Relaxed crystal structures

GaSn2Sb (R-3m), relaxed in r2SCAN+rVV10:
{"group": "R-3m", "cell": {"a": 3.259, "c": 33.102}, "sites": [["Ga", "3a", 0, 0, 0], ["Sn", "6c", 0, 0, 0.4069], ["Sb", "3b", 0, 0, 0.5]]}

GaSn2Sb (Pmm2), relaxed in r2SCAN+rVV10:
{"group": "Pmm2", "cell": {"a": 5.692, "b": 5.653, "c": 3.159}, "sites": [["Ga", "1a", 0, 0, 0], ["Sb", "1b", 0, 0.5, 0.2444], ["Sn", "1d", 0.5, 0.5, 0.4981], ["Sn", "1c", 0.5, 0, 0.8036]]}

GaSn2Sb (Pmm2), relaxed in r2SCAN+rVV10:
{"group": "Pmm2", "cell": {"a": 4.472, "b": 4.476, "c": 126.425}, "sites": [["Ga", "1a", 0, 0, 0], ["Sb", "1b", 0, 0.5, 0.0118], ["Ga", "1d", 0.5, 0.5, 0.0235], ["Sb", "1c", 0.5, 0, 0.0352], ["Ga", "1a", 0, 0, 0.0468], ["Sb", "1b", 0, 0.5, 0.0585], ["Ga", "1d", 0.5, 0.5, 0.0702], ["Sb", "1c", 0.5, 0, 0.0818], ["Ga", "1a", 0, 0, 0.0935], ["Sb", "1b", 0, 0.5, 0.1052], ["Ga", "1d", 0.5, 0.5, 0.1168], ["Sb", "1c", 0.5, 0, 0.1285], ["Ga", "1a", 0, 0, 0.1402], ["Sb", "1b", 0, 0.5, 0.1519], ["Ga", "1d", 0.5, 0.5, 0.1635], ["Sb", "1c", 0.5, 0, 0.1752], ["Ga", "1a", 0, 0, 0.1869], ["Sb", "1b", 0, 0.5, 0.1985], ["Ga", "1d", 0.5, 0.5, 0.2102], ["Sb", "1c", 0.5, 0, 0.2219], ["Ga", "1a", 0, 0, 0.2335], ["Sb", "1b", 0, 0.5, 0.2452], ["Ga", "1d", 0.5, 0.5, 0.2569], ["Sb", "1c", 0.5, 0, 0.2686], ["Ga", "1a", 0, 0, 0.2802], ["Sb", "1b", 0, 0.5, 0.2919], ["Ga", "1d", 0.5, 0.5, 0.3036], ["Sb", "1c", 0.5, 0, 0.3152], ["Ga", "1a", 0, 0, 0.3269], ["Sb", "1b", 0, 0.5, 0.3386], ["Ga", "1d", 0.5, 0.5, 0.3502], ["Sb", "1c", 0.5, 0, 0.3619], ["Ga", "1a", 0, 0, 0.3736], ["Sb", "1b", 0, 0.5, 0.3853], ["Ga", "1d", 0.5, 0.5, 0.3969], ["Sb", "1c", 0.5, 0, 0.4086], ["Ga", "1a", 0, 0, 0.4202], ["Sb", "1b", 0, 0.5, 0.432], ["Ga", "1d", 0.5, 0.5, 0.4435], ["Sb", "1c", 0.5, 0, 0.4553], ["Sn", "1a", 0, 0, 0.4692], ["Sn", "1b", 0, 0.5, 0.4825], ["Sn", "1d", 0.5, 0.5, 0.4959], ["Sn", "1c", 0.5, 0, 0.5092], ["Sn", "1a", 0, 0, 0.5226], ["Sn", "1b", 0, 0.5, 0.5359], ["Sn", "1d", 0.5, 0.5, 0.5493], ["Sn", "1c", 0.5, 0, 0.5626], ["Sn", "1a", 0, 0, 0.5759], ["Sn", "1b", 0, 0.5, 0.5892], ["Sn", "1d", 0.5, 0.5, 0.6025], ["Sn", "1c", 0.5, 0, 0.6158], ["Sn", "1a", 0, 0, 0.6291], ["Sn", "1b", 0, 0.5, 0.6424], ["Sn", "1d", 0.5, 0.5, 0.6557], ["Sn", "1c", 0.5, 0, 0.669], ["Sn", "1a", 0, 0, 0.6823], ["Sn", "1b", 0, 0.5, 0.6956], ["Sn", "1d", 0.5, 0.5, 0.709], ["Sn", "1c", 0.5, 0, 0.7222], ["Sn", "1a", 0, 0, 0.7356], ["Sn", "1b", 0, 0.5, 0.7489], ["Sn", "1d", 0.5, 0.5, 0.7622], ["Sn", "1c", 0.5, 0, 0.7755], ["Sn", "1a", 0, 0, 0.7888], ["Sn", "1b", 0, 0.5, 0.8021], ["Sn", "1d", 0.5, 0.5, 0.8154], ["Sn", "1c", 0.5, 0, 0.8287], ["Sn", "1a", 0, 0, 0.842], ["Sn", "1b", 0, 0.5, 0.8553], ["Sn", "1d", 0.5, 0.5, 0.8686], ["Sn", "1c", 0.5, 0, 0.8819], ["Sn", "1a", 0, 0, 0.8952], ["Sn", "1b", 0, 0.5, 0.9086], ["Sn", "1d", 0.5, 0.5, 0.9219], ["Sn", "1c", 0.5, 0, 0.9353], ["Sn", "1a", 0, 0, 0.9486], ["Sn", "1b", 0, 0.5, 0.962], ["Sn", "1d", 0.5, 0.5, 0.9754], ["Sn", "1c", 0.5, 0, 0.9887]]}

GaSn2Sb (P-421m), relaxed in r2SCAN+rVV10:
{"group": "P-42_1m", "cell": {"a": 6.326, "c": 63.171}, "sites": [["Ga", "2a", 0, 0, 0], ["Sb", "4e", 0.2499, 0.7499, 0.0234], ["Ga", "2c", 0, 0.5, 0.0467], ["Ga", "2c", 0, 0.5, 0.9533], ["Sb", "4e", 0.2499, 0.7499, 0.9299], ["Ga", "4d", 0, 0, 0.0934], ["Sb", "4e", 0.2497, 0.7497, 0.1168], ["Ga", "2c", 0, 0.5, 0.1403], ["Ga", "2c", 0, 0.5, 0.86], ["Sb", "4e", 0.2493, 0.7493, 0.8364], ["Ga", "4d", 0, 0, 0.1869], ["Sb", "4e", 0.2416, 0.7416, 0.2103], ["Ga", "2c", 0, 0.5, 0.2355], ["Sn", "2c", 0, 0.5, 0.7633], ["Sn", "4e", 0.2654, 0.7654, 0.7397], ["Sn", "4d", 0, 0, 0.2869], ["Sn", "4e", 0.2527, 0.7527, 0.3135], ["Sn", "2c", 0, 0.5, 0.3397], ["Sn", "2c", 0, 0.5, 0.6595], ["Sn", "4e", 0.2519, 0.7519, 0.6332], ["Sn", "4d", 0, 0, 0.3934], ["Sn", "4e", 0.2508, 0.7508, 0.4201], ["Sn", "2c", 0, 0.5, 0.4466], ["Sn", "2c", 0, 0.5, 0.5532], ["Sn", "4e", 0.2506, 0.7506, 0.5266], ["Sn", "2b", 0, 0, 0.5]]}

GaSn2Sb (Pmn21), relaxed in r2SCAN+rVV10:
{"group": "Pmn2_1", "cell": {"a": 4.469, "b": 89.888, "c": 6.299}, "sites": [["Ga", "2a", 0, 0.0118, 0.0068], ["Sb", "2a", 0.5, 0.0118, 0.2507], ["Ga", "2a", 0.5, 0.0355, 0.5068], ["Sb", "2a", 0, 0.0355, 0.7507], ["Ga", "2a", 0, 0.0591, 0.0067], ["Sb", "2a", 0.5, 0.0591, 0.2506], ["Ga", "2a", 0.5, 0.0828, 0.5067], ["Sb", "2a", 0, 0.0828, 0.7506], ["Ga", "2a", 0, 0.1064, 0.0066], ["Sb", "2a", 0.5, 0.1064, 0.2505], ["Ga", "2a", 0.5, 0.1301, 0.5065], ["Sb", "2a", 0, 0.1301, 0.7504], ["Ga", "2a", 0, 0.1537, 0.0066], ["Sb", "2a", 0.5, 0.1537, 0.2504], ["Ga", "2a", 0.5, 0.1773, 0.5067], ["Sb", "2a", 0, 0.1774, 0.7502], ["Ga", "2a", 0, 0.2008, 0.0098], ["Sb", "2a", 0.5, 0.201, 0.2508], ["Ga", "2a", 0.5, 0.2247, 0.504], ["Sb", "2a", 0, 0.2239, 0.7425], ["Sn", "2a", 0, 0.2499, 0.9976], ["Sn", "2a", 0.5, 0.2486, 0.2626], ["Sn", "2a", 0.5, 0.2757, 0.4864], ["Sn", "2a", 0, 0.2759, 0.7493], ["Sn", "2a", 0, 0.3022, 0.9894], ["Sn", "2a", 0.5, 0.3022, 0.251], ["Sn", "2a", 0.5, 0.3286, 0.4893], ["Sn", "2a", 0, 0.3286, 0.7506], ["Sn", "2a", 0, 0.355, 0.9892], ["Sn", "2a", 0.5, 0.355, 0.2504], ["Sn", "2a", 0.5, 0.3813, 0.4892], ["Sn", "2a", 0, 0.3813, 0.7503], ["Sn", "2a", 0, 0.4077, 0.9892], ["Sn", "2a", 0.5, 0.4077, 0.2503], ["Sn", "2a", 0.5, 0.4341, 0.4891], ["Sn", "2a", 0, 0.4341, 0.7503], ["Sn", "2a", 0, 0.4604, 0.9891], ["Sn", "2a", 0.5, 0.4604, 0.2503], ["Sn", "2a", 0.5, 0.4868, 0.4891], ["Sn", "2a", 0, 0.4868, 0.7503]]}

GaSn2Sb (Pmm2), relaxed in r2SCAN+rVV10:
{"group": "Pmm2", "cell": {"a": 4.489, "b": 8.954, "c": 12.616}, "sites": [["Ga", "1a", 0, 0, 0.008], ["Sb", "1c", 0.5, 0, 0.1257], ["Ga", "2h", 0.5, 0.2482, 0.2419], ["Sb", "2g", 0, 0.236, 0.3609], ["Ga", "1a", 0, 0, 0.4903], ["Sb", "1c", 0.5, 0, 0.6076], ["Sn", "1b", 0, 0.5, 0.4865], ["Sn", "1d", 0.5, 0.5, 0.6185], ["Sn", "2h", 0.5, 0.2459, 0.7497], ["Sn", "2g", 0, 0.2339, 0.8824], ["Sn", "1b", 0, 0.5, -0.0002], ["Sn", "1d", 0.5, 0.5, 0.1333]]}

GaSn2Sb (P-421m), relaxed in r2SCAN+rVV10:
{"group": "P-42_1m", "cell": {"a": 6.338, "c": 12.608}, "sites": [["Ga", "2a", 0, 0, 0], ["Sb", "4e", 0.242, 0.742, 0.1167], ["Ga", "2c", 0, 0.5, 0.242], ["Sn", "2c", 0, 0.5, 0.7498], ["Sn", "4e", 0.2668, 0.7668, 0.6332], ["Sn", "2b", 0, 0, 0.5]]}

GaSn2Sb (I-42m), relaxed in r2SCAN+rVV10:
{"group": "I-42m", "cell": {"a": 6.326, "c": 75.842}, "sites": [["Ga", "8i", 0.2476, 0.2476, 0.1526], ["Ga", "8i", 0.2489, 0.2489, 0.7305], ["Ga", "8i", 0.2482, 0.2482, 0.8084], ["Sn", "4c", 0, 0.5, 0], ["Sn", "4e", 0, 0, 0.0442], ["Sn", "4e", 0, 0, 0.1339], ["Sn", "4e", 0, 0, 0.4555], ["Sn", "8h", 0, 0.5, 0.0887], ["Sn", "8i", 0.2458, 0.2458, 0.8891], ["Sn", "8i", 0.2484, 0.2484, 0.0666], ["Sn", "8i", 0.2493, 0.2493, 0.4778], ["Sb", "4d", 0, 0.5, 0.25], ["Sb", "4e", 0, 0, 0.2113], ["Sb", "4e", 0, 0, 0.2891], ["Sb", "4e", 0, 0, 0.3667], ["Sb", "8h", 0, 0.5, 0.1721]]}

GaSn2Sb (Pmn21), relaxed in r2SCAN+rVV10:
{"group": "Pmn2_1", "cell": {"a": 4.471, "b": 35.916, "c": 6.302}, "sites": [["Ga", "2a", 0, 0.0296, 0.0063], ["Sb", "2a", 0.5, 0.0296, 0.2501], ["Ga", "2a", 0.5, 0.0887, 0.5066], ["Sb", "2a", 0, 0.0888, 0.75], ["Ga", "2a", 0, 0.1475, 0.0098], ["Sb", "2a", 0.5, 0.1479, 0.2507], ["Ga", "2a", 0.5, 0.2073, 0.5041], ["Sb", "2a", 0, 0.2052, 0.7424], ["Sn", "2a", 0, 0.2701, 0.9978], ["Sn", "2a", 0.5, 0.2671, 0.2625], ["Sn", "2a", 0.5, 0.3347, 0.4866], ["Sn", "2a", 0, 0.3353, 0.7493], ["Sn", "2a", 0, 0.4011, 0.9897], ["Sn", "2a", 0.5, 0.401, 0.251], ["Sn", "2a", 0.5, 0.467, 0.4896], ["Sn", "2a", 0, 0.467, 0.7507]]}
